Relaxed structures from a DFT study of randomly placed Zr vacancies in ZrN (Fm-3m); 2.9 per 100 lattice sites, or 6% of the Zr sites

They can include metastable forms, forms that only their symmetry keeps from distorting, and reference structures, such as a clean host or a free molecule. Many lattices were held, and may come from another functional. Learned potentials proposed many of the starting structures, and made any amorphous part.

A periodic cell (104 N and 98 Zr atoms), relaxed in PBEsol with the lattice free:
202
Lattice="6.8187 -9.0932 6.8116 -11.3635 -6.8176 0.0021 4.5494 -6.8208 -11.3577" pbc="T T T"
N -4.535 -16 -9.075
N -2.19 -13.638 -9.077
Zr 0.042 -13.638 -9.093
Zr -2.326 -11.389 -9.078
N -0.014 -11.353 -9.082
Zr 2.273 -11.356 -9.084
N -4.552 -11.269 -9.099
N -2.293 -9.091 -9.082
N 2.29 -9.083 -9.107
Zr 0 -9.038 -9.05
Zr 4.602 -9.044 -9.081
Zr 2.196 -6.809 -9.052
N 4.462 -6.833 -9.098
Zr -0.061 -15.902 -6.857
Zr -2.321 -13.592 -6.86
Zr -4.542 -11.395 -6.862
Zr 2.219 -9.035 -6.867
Zr 4.641 -6.838 -6.861
N 0.145 -18.042 -6.815
Zr -4.488 -15.918 -6.846
N 2.272 -15.915 -6.8
N -2.27 -15.825 -6.809
N -0.013 -13.652 -6.801
Zr 2.28 -13.639 -6.8
N 4.534 -13.635 -6.805
Zr 6.808 -13.597 -6.796
N -6.825 -11.371 -6.807
Zr 0 -11.407 -6.822
Zr 4.494 -11.354 -6.808
N 6.733 -11.352 -6.813
N -2.268 -11.33 -6.814
N 2.242 -11.343 -6.798
N 0 -9.163 -6.808
N -4.547 -9.089 -6.828
Zr -2.233 -9.05 -6.83
N 4.548 -9.092 -6.813
N 2.374 -6.823 -6.812
Zr 2.241 -4.6 -6.823
N -4.52 -13.646 -6.727
Zr 9.159 -13.598 -4.657
Zr -0.03 -18.195 -4.614
Zr -2.223 -15.952 -4.559
N -4.537 -15.916 -4.551
N 0 -15.928 -4.634
Zr 6.832 -15.897 -4.613
N -2.266 -13.651 -4.551
N -4.543 -11.372 -4.558
Zr 6.873 -11.359 -4.581
N -6.827 -9.088 -4.556
Zr -4.557 -9.078 -4.562
N 2.269 -9.087 -4.632
Zr 0.039 -9.044 -4.554
Zr 2.24 -6.859 -4.554
N -4.539 -6.822 -4.562
Zr -2.22 -6.828 -4.592
N 4.544 -6.83 -4.565
Zr 0.014 -4.607 -4.595
N 0 -20.457 -4.476
Zr 2.228 -20.484 -4.533
N -2.253 -18.194 -4.479
N 2.253 -18.197 -4.543
Zr 4.552 -18.182 -4.524
N 6.829 -18.18 -4.534
Zr 2.215 -15.922 -4.516
N 4.538 -15.911 -4.522
N 9.105 -15.889 -4.542
Zr -4.523 -13.661 -4.485
Zr -0.005 -13.684 -4.49
N 2.261 -13.634 -4.532
Zr 4.536 -13.639 -4.529
N 6.851 -13.631 -4.537
Zr -6.816 -11.38 -4.549
Zr -2.268 -11.354 -4.543
N 0.001 -11.357 -4.538
N 4.548 -11.357 -4.543
Zr 2.263 -11.313 -4.497
N -2.262 -9.088 -4.549
Zr 4.497 -9.088 -4.523
N 0.009 -6.823 -4.473
N 2.276 -4.56 -4.549
N 6.826 -15.902 -2.357
N -0.004 -18.291 -2.292
Zr 2.202 -18.099 -2.274
Zr -4.536 -15.917 -2.287
N -2.319 -15.919 -2.286
N 2.361 -15.915 -2.28
Zr -2.212 -13.683 -2.274
Zr 2.235 -13.727 -2.269
N -4.542 -13.645 -2.277
N 4.537 -13.63 -2.27
N 9.115 -13.633 -2.3
N 0.006 -13.547 -2.274
N -6.826 -11.381 -2.296
Zr -4.555 -11.357 -2.275
N -2.25 -11.372 -2.274
N 2.273 -11.449 -2.279
N 6.836 -11.365 -2.287
Zr 0.058 -11.27 -2.269
Zr 4.508 -11.334 -2.271
N -9.096 -9.054 -2.259
Zr -6.825 -9.086 -2.263
N -4.571 -9.093 -2.272
Zr -2.323 -9.085 -2.28
N -0.082 -9.073 -2.282
N 4.596 -9.093 -2.279
Zr 4.485 -6.861 -2.279
Zr -4.544 -6.824 -2.261
N -2.251 -6.833 -2.285
N 2.273 -6.745 -2.282
Zr -2.261 -4.559 -2.283
N 0.014 -4.587 -2.282
Zr 2.276 -4.508 -2.28
Zr 0.015 -2.323 -2.268
Zr 0.047 -20.544 -2.24
Zr -2.208 -18.159 -2.237
Zr 4.642 -15.904 -2.222
Zr 6.83 -13.667 -2.245
Zr 0.057 -6.87 -2.224
N -6.838 -6.808 -2.227
Zr -0.006 -13.667 -0.056
Zr -4.552 -13.644 -0.059
Zr 2.276 -11.326 -0.05
N -9.102 -6.808 -0.068
N -2.273 -18.191 0.003
Zr -0.003 -18.152 -0.039
N -4.549 -15.883 0.001
Zr -2.226 -15.897 -0.029
Zr 2.182 -15.912 -0.045
N 4.452 -15.91 -0.004
Zr 4.59 -13.681 -0.015
N -2.277 -13.632 0.006
N 2.277 -13.635 -0.012
N 6.829 -13.553 -0.011
Zr -6.825 -11.369 -0.039
N -4.552 -11.371 0.039
Zr -2.273 -11.368 -0.007
N 0.006 -11.373 -0.009
N 4.548 -11.368 -0.013
Zr 6.819 -11.303 -0.024
N -6.83 -9.091 0.025
Zr -4.558 -9.098 0.02
N -2.265 -9.1 0.001
Zr 0.052 -9.094 -0.031
Zr 4.502 -9.084 -0.041
Zr 2.292 -6.869 -0.036
Zr -6.881 -6.809 0.047
N -4.559 -6.824 0.012
Zr -2.262 -6.829 0.002
N 0.02 -6.821 0.025
N 4.547 -6.817 0.025
Zr -4.541 -4.554 0.018
N -2.258 -4.554 0.001
N -6.835 -4.545 0.014
Zr 0.027 -4.548 0.011
N 2.286 -4.549 0.019
Zr -2.265 -2.274 0.014
N 0.007 -2.266 0.003
N -0.017 -15.91 0.079
N 2.276 -9.092 0.08
Zr -9.095 -9.041 0.064
Zr -2.281 -18.177 2.245
N -2.28 -15.898 2.246
N -4.555 -13.63 2.211
N -6.817 -11.375 2.212
Zr -4.556 -15.855 2.32
Zr -0.01 -15.904 2.325
Zr 2.279 -13.655 2.253
N 4.558 -13.655 2.253
Zr -2.31 -13.626 2.311
N -0.007 -13.643 2.263
N -2.294 -11.37 2.283
Zr 0.014 -11.371 2.269
N 2.288 -11.369 2.25
Zr 4.561 -11.378 2.25
N 6.821 -11.368 2.26
Zr -6.858 -9.093 2.309
N -4.559 -9.117 2.263
Zr -2.271 -9.111 2.287
N 0.007 -9.101 2.266
Zr 2.288 -9.088 2.338
N 4.55 -9.076 2.265
N -2.256 -6.823 2.278
Zr -0.004 -6.828 2.273
N 2.301 -6.841 2.274
Zr 2.325 -4.598 2.335
N 0.018 -4.534 2.281
Zr -4.597 -11.418 2.399
Zr 4.589 -6.788 2.402
N -4.538 -15.994 4.546
Zr -2.325 -15.86 4.506
N 2.307 -13.653 4.544
N 0.01 -11.366 4.548
Zr 2.277 -11.39 4.54
N 4.56 -11.386 4.537
N 2.278 -9.1 4.547
Zr 4.601 -9.111 4.54
N 4.406 -6.967 4.545
N -2.18 -13.642 4.553
Zr 0.052 -13.644 4.56
Zr -2.276 -11.411 4.554
Zr -0.002 -9.092 4.551
Zr -4.512 -15.882 6.801

A periodic cell (104 N and 98 Zr atoms), relaxed in PBEsol with the lattice free:
202
Lattice="-11.3521 0.0023 -6.8127 -4.5534 9.0746 9.1013 4.5524 9.0788 -9.106" pbc="T T T"
Zr -4.529 9.03 -13.668
N -6.822 9.07 -13.649
N 0.01 9.066 -11.463
N -6.813 6.81 -11.37
N -4.543 9.073 -11.358
Zr -4.54 11.337 -11.352
N -6.833 11.353 -11.35
Zr -4.555 6.818 -11.304
Zr -9.071 6.895 -11.325
Zr -6.859 9.087 -11.331
Zr -2.228 9.063 -11.329
N -9.093 11.514 -9.258
Zr -9.078 4.447 -9.161
N -6.818 4.542 -9.1
N -9.084 6.709 -9.097
N -4.548 6.823 -9.07
Zr -6.88 6.85 -9.085
Zr -2.206 6.85 -9.091
N -6.794 9.097 -9.087
Zr -4.554 9.095 -9.078
N -2.318 9.083 -9.092
N 2.381 9.073 -9.137
N -4.555 11.338 -9.085
Zr -2.188 11.308 -9.09
N -6.834 13.601 -9.089
Zr -6.975 11.327 -9.048
Zr -9.117 13.668 -8.99
Zr -9.088 6.794 -6.857
Zr 0.015 6.85 -6.868
Zr -11.233 9.144 -6.858
Zr -6.957 9.13 -6.86
Zr -2.196 9.083 -6.861
Zr 2.227 9.083 -6.933
N 2.273 11.343 -6.854
N -6.822 2.247 -6.826
Zr -9.082 2.308 -6.758
N -9.084 4.539 -6.832
Zr -6.827 4.539 -6.823
N -4.541 4.548 -6.813
Zr -2.254 4.543 -6.824
N -11.342 6.843 -6.816
N -6.824 6.839 -6.822
Zr -4.546 6.829 -6.833
N -2.259 6.817 -6.818
N 2.283 6.809 -6.829
N -4.554 9.095 -6.825
N -6.745 11.348 -6.831
Zr -4.492 11.348 -6.828
N -2.231 11.35 -6.819
Zr 0.008 11.344 -6.839
Zr -11.254 13.618 -6.767
N -9.101 13.637 -6.809
Zr -6.935 13.617 -6.821
N -4.535 13.608 -6.819
Zr -2.185 13.613 -6.791
N -6.723 15.877 -6.826
Zr -11.253 18.089 -6.827
N -9.088 8.943 -6.666
N 0.016 9.08 -6.727
N 2.266 9.109 -4.673
Zr -11.355 2.255 -4.551
N -2.253 4.538 -4.554
N 2.279 4.626 -4.566
Zr -6.825 6.821 -4.552
N -4.542 6.821 -4.561
N 0.019 6.798 -4.56
N -11.345 9.093 -4.551
N -6.832 9.091 -4.571
Zr -4.545 9.091 -4.556
N -2.234 9.099 -4.555
Zr -6.873 11.353 -4.604
N -4.541 11.357 -4.567
Zr 2.226 11.363 -4.578
Zr -9.086 13.616 -4.626
N -6.847 13.616 -4.554
Zr -4.594 13.614 -4.567
Zr -11.331 15.892 -4.579
Zr -6.869 15.881 -4.594
N -9.083 2.243 -4.51
Zr -6.806 2.251 -4.54
N -4.568 2.257 -4.532
N -11.366 4.537 -4.539
Zr -9.086 4.524 -4.512
N -6.814 4.538 -4.545
Zr 0.056 4.507 -4.545
Zr -4.544 4.552 -4.542
Zr -11.347 6.815 -4.54
N -9.082 6.813 -4.535
Zr -2.253 6.826 -4.547
Zr -9.096 9.134 -4.523
Zr 0.07 9.052 -4.46
N 0.024 11.266 -4.541
Zr -11.348 11.351 -4.536
Zr -2.184 11.386 -4.547
N -11.358 13.618 -4.521
N -2.344 13.617 -4.547
N -4.543 15.877 -4.545
N -9.091 11.354 -4.427
N -9.097 15.879 -4.435
N -6.812 2.254 -2.255
N -2.261 2.259 -2.284
Zr 0.046 2.255 -2.304
N -13.53 4.541 -2.304
Zr -11.332 4.529 -2.254
Zr -6.811 4.54 -2.264
N -4.539 4.522 -2.294
Zr -2.269 4.533 -2.281
N 0.011 4.538 -2.284
N -11.385 6.809 -2.257
Zr -9.085 6.798 -2.251
N -6.812 6.812 -2.271
Zr -4.542 6.825 -2.292
N -2.25 6.819 -2.279
Zr 0.06 6.841 -2.268
Zr -11.414 9.122 -2.26
Zr -6.811 9.083 -2.268
N -4.555 9.085 -2.281
Zr -2.295 9.093 -2.277
N -0.05 9.103 -2.256
N -11.279 11.348 -2.262
N -6.802 11.354 -2.291
Zr -4.55 11.358 -2.298
N -2.226 11.354 -2.299
Zr 0.12 11.377 -2.268
Zr -11.401 13.582 -2.269
N -9.098 13.619 -2.264
Zr -6.824 13.621 -2.269
N -4.531 13.631 -2.284
Zr -2.203 13.62 -2.306
N -6.825 15.885 -2.281
N -2.257 15.881 -2.279
Zr 0.038 15.853 -2.272
Zr -4.544 2.207 -2.239
N -9.07 4.531 -2.246
N -9.105 9.08 -2.248
Zr -9.05 11.359 -2.205
N 0.013 13.619 -2.174
Zr -4.543 15.911 -2.245
Zr -4.53 4.587 -0.058
N -13.641 6.816 -0.103
Zr -2.29 11.353 -0.057
Zr -2.316 2.234 -0.012
N 0 2.237 -0.012
N -4.534 2.348 -0.003
Zr -9.097 4.53 0.027
N -6.805 4.519 0.022
N -2.269 4.528 -0.01
Zr 0.009 4.534 -0.02
Zr -11.419 6.799 0.046
N -9.101 6.803 0.016
Zr -6.8 6.805 0.015
N -4.532 6.834 0.012
Zr -2.256 6.817 -0.007
Zr -13.63 9.063 0.002
N -11.371 9.066 0.01
Zr -9.098 9.067 0.022
N -6.818 9.072 0.015
Zr -4.536 9.09 -0.002
N -2.228 9.094 0.001
Zr -11.414 11.334 -0.018
N -9.111 11.343 0.027
Zr -6.807 11.347 0.017
N -4.543 11.326 0.015
N -0.073 11.355 -0.01
Zr -9.097 13.613 0.027
N -6.82 13.634 0.005
Zr -4.555 13.557 -0.004
N -2.262 13.622 -0.004
N -4.554 15.8 0
Zr -2.347 15.912 -0.019
N -0.1 15.876 -0.007
N -13.635 11.314 0.101
N -4.53 4.535 2.18
N -2.263 11.352 2.181
Zr -2.312 4.526 2.266
Zr -9.036 6.786 2.282
N -6.783 6.799 2.294
Zr -4.545 6.775 2.323
N -2.271 6.814 2.262
Zr -11.428 9.019 2.282
N -13.617 9.145 2.283
N -9.103 9.062 2.263
Zr -6.794 9.077 2.292
N -4.525 9.075 2.287
Zr -2.262 9.134 2.308
Zr -9.096 11.345 2.274
N -6.803 11.347 2.292
Zr -4.502 11.35 2.324
N -4.537 13.627 2.275
Zr -2.276 13.573 2.303
Zr -2.332 6.709 4.506
N -2.275 8.974 4.546
Zr -9.105 9.054 4.503
Zr -6.88 11.338 4.549
Zr -6.765 6.763 4.558
N -4.537 6.903 4.565
N -11.366 9.057 4.566
N -6.805 9.066 4.566
Zr -4.479 9.157 4.556
N -4.63 11.361 4.555
N -4.549 9.06 6.826
Zr -6.849 9.066 6.855

A periodic cell (104 N and 98 Zr atoms), relaxed in PBEsol with the lattice free:
202
Lattice="0.0008 -9.0895 9.0991 -4.545 9.093 9.1022 -13.61 -2.2664 -2.2699" pbc="T T T"
Zr -13.605 -4.544 0.013
N -13.584 -2.262 -0.001
Zr -11.343 -2.276 -0.001
N -9.066 -2.295 -0.01
Zr -9.017 -0.037 0.002
Zr -6.802 -2.266 0.1
Zr -4.61 0.028 0.056
N -9.169 -4.558 2.249
N -13.636 -4.555 2.289
Zr -11.392 -4.549 2.267
Zr -13.623 -2.261 2.282
N -11.326 -2.282 2.27
Zr -8.962 -2.288 2.261
N -6.805 -2.281 2.28
Zr -4.647 -2.271 2.293
N -2.291 -2.273 2.289
N -13.631 0.019 2.278
Zr -11.382 -0.013 2.263
N -9.168 -0.038 2.287
N -4.461 0.009 2.279
Zr -2.229 0.013 2.279
Zr -9.013 2.201 2.291
Zr -4.624 2.247 2.275
N -2.295 2.278 2.3
N -9.083 -6.814 4.445
Zr -6.879 -6.774 4.543
Zr -9.022 -4.57 4.47
Zr -4.567 -4.568 4.539
Zr -11.333 -2.282 4.537
N -9.07 -2.269 4.508
Zr -6.817 -2.293 4.46
Zr -2.277 -2.217 4.549
N -11.324 -0.005 4.538
Zr -9.017 -0.017 4.493
Zr -4.615 0.004 4.504
N -13.608 2.274 4.544
Zr -11.325 2.271 4.537
Zr -6.819 2.253 4.512
N -4.552 2.271 4.544
Zr -2.272 2.262 4.532
N -13.596 -6.815 4.563
Zr -11.277 -6.811 4.576
Zr -13.624 -4.553 4.562
N -11.326 -4.544 4.558
N -2.293 -4.459 4.553
N -13.608 -2.277 4.56
N -4.554 -2.273 4.56
Zr -13.61 0.003 4.556
N -6.816 -0.009 4.644
N -2.311 0.024 4.553
Zr -15.889 2.284 4.55
N -9.08 2.253 4.576
N -6.81 -4.551 4.676
N -9.077 -4.396 6.644
Zr -13.607 -11.342 6.822
N -9.055 -9.181 6.82
N -13.591 -9.072 6.816
Zr -11.267 -9.041 6.826
Zr -6.849 -9.038 6.775
Zr -13.648 -6.81 6.834
N -11.394 -6.804 6.832
N -6.74 -6.807 6.835
Zr -4.487 -6.799 6.779
N -13.563 -4.552 6.829
Zr -2.272 -4.584 6.781
N -4.591 -4.547 6.834
Zr -13.591 -2.282 6.838
N -11.312 -2.293 6.835
N -6.829 -2.293 6.839
Zr -4.574 -2.285 6.835
N -2.294 -2.285 6.819
Zr -9.062 -2.244 6.799
Zr -15.872 -0.003 6.834
N -13.606 -0.001 6.831
Zr -11.337 -0.001 6.826
N -9.075 0.035 6.818
N -4.552 -0.011 6.82
Zr -2.282 -0.004 6.835
N -15.882 2.272 6.831
Zr -13.591 2.279 6.835
N -11.332 2.285 6.836
Zr -9.08 2.284 6.841
N -6.82 2.276 6.809
Zr -4.566 2.264 6.82
N -2.285 2.276 6.823
N -13.607 4.522 6.821
N -4.544 4.55 6.823
Zr -15.885 4.551 6.821
Zr -11.34 4.559 6.776
Zr -6.819 4.565 6.838
Zr -13.592 6.767 6.82
N -2.263 -6.816 6.909
Zr -11.189 -4.585 6.86
Zr -6.963 -4.597 6.913
Zr -6.816 0.001 6.884
N -9.085 4.568 6.869
Zr -9.093 6.844 6.886
N -6.812 -9.072 9
N -9.073 -2.105 8.958
N -11.343 4.555 9.019
Zr -13.59 -9.063 9.096
N -11.308 -9.071 9.1
N -2.29 -9.08 9.097
N -13.561 -6.802 9.091
Zr -11.173 -6.78 9.06
Zr -6.906 -6.818 9.112
N -4.572 -6.807 9.087
N -11.367 -4.55 9.091
Zr -4.517 -4.555 9.11
Zr -13.632 -4.546 9.1
N -6.773 -4.546 9.121
N -2.279 -4.548 9.087
Zr -15.888 -2.253 9.109
N -13.567 -2.28 9.107
Zr -11.197 -2.318 9.133
N -4.587 -2.28 9.107
Zr -2.279 -2.268 9.097
N -15.882 0.001 9.116
Zr -13.582 -0.015 9.101
N -11.321 -0.006 9.115
N -6.826 0.005 9.149
Zr -4.565 0.001 9.117
N -2.277 -0.003 9.107
Zr -15.891 2.269 9.119
N -13.608 2.271 9.076
N -9.077 2.315 9.139
Zr -6.825 2.295 9.092
N -4.547 2.276 9.119
N -15.864 4.547 9.104
Zr -4.555 4.543 9.101
Zr -13.555 4.552 9.143
N -6.829 4.56 9.137
N -9.087 6.845 9.147
Zr -6.816 6.84 9.131
N -4.549 6.822 9.101
N -9.056 -6.985 9.245
Zr -2.281 -6.822 9.165
Zr -6.943 -2.293 9.159
Zr -9.073 0.043 9.17
Zr -11.335 2.321 9.154
Zr -9.131 4.566 9.176
Zr -11.195 -4.507 11.333
Zr -6.968 -4.463 11.324
Zr -13.548 2.316 11.313
N -6.827 2.293 11.309
Zr -13.605 -6.798 11.358
N -11.306 -6.817 11.351
N -6.823 -6.716 11.362
Zr -15.882 -4.532 11.381
N -13.563 -4.542 11.355
N -4.59 -4.544 11.369
Zr -2.274 -4.546 11.374
N -15.912 -2.252 11.376
Zr -13.637 -2.293 11.362
N -11.383 -2.3 11.355
N -6.757 -2.25 11.388
Zr -4.512 -2.268 11.374
N -2.273 -2.268 11.378
Zr -11.289 -0.072 11.391
Zr -15.826 0.011 11.39
N -13.565 0.006 11.377
Zr -6.861 0.013 11.418
N -4.564 0.004 11.388
N -9.074 0.128 11.395
N -11.342 2.197 11.396
N -15.878 2.279 11.39
Zr -4.587 2.275 11.432
Zr -9.106 2.376 11.44
Zr -6.771 4.517 11.448
N -4.53 4.542 11.384
N -8.993 4.581 11.405
N -9.076 -4.717 11.53
N -6.823 -4.562 13.627
N -15.887 -4.532 13.648
Zr -13.6 -4.543 13.617
N -11.326 -4.541 13.6
Zr -4.567 -4.541 13.634
N -2.28 -4.542 13.646
N -13.594 -2.259 13.643
Zr -11.285 -2.275 13.595
Zr -6.877 -2.305 13.607
N -4.571 -2.258 13.643
N -11.326 0.02 13.63
Zr -9.047 0.04 13.625
Zr -9.072 -4.51 13.674
Zr -15.88 -2.252 13.652
N -6.826 -0.071 13.656
N -15.884 0.015 13.657
Zr -13.601 0.045 13.673
Zr -4.598 0.045 13.655
N -9.183 2.289 13.658
N -4.46 2.278 13.659
Zr -4.601 4.498 13.667
N -9.077 -2.248 13.753
N -11.342 -2.252 15.93
Zr -4.561 -2.261 15.917
N -15.868 -2.249 15.927
N -6.83 -2.247 15.926
N -9.1 0.023 15.932
Zr -6.821 0.048 15.889
N -4.548 0.014 15.924
Zr -4.594 2.287 15.892
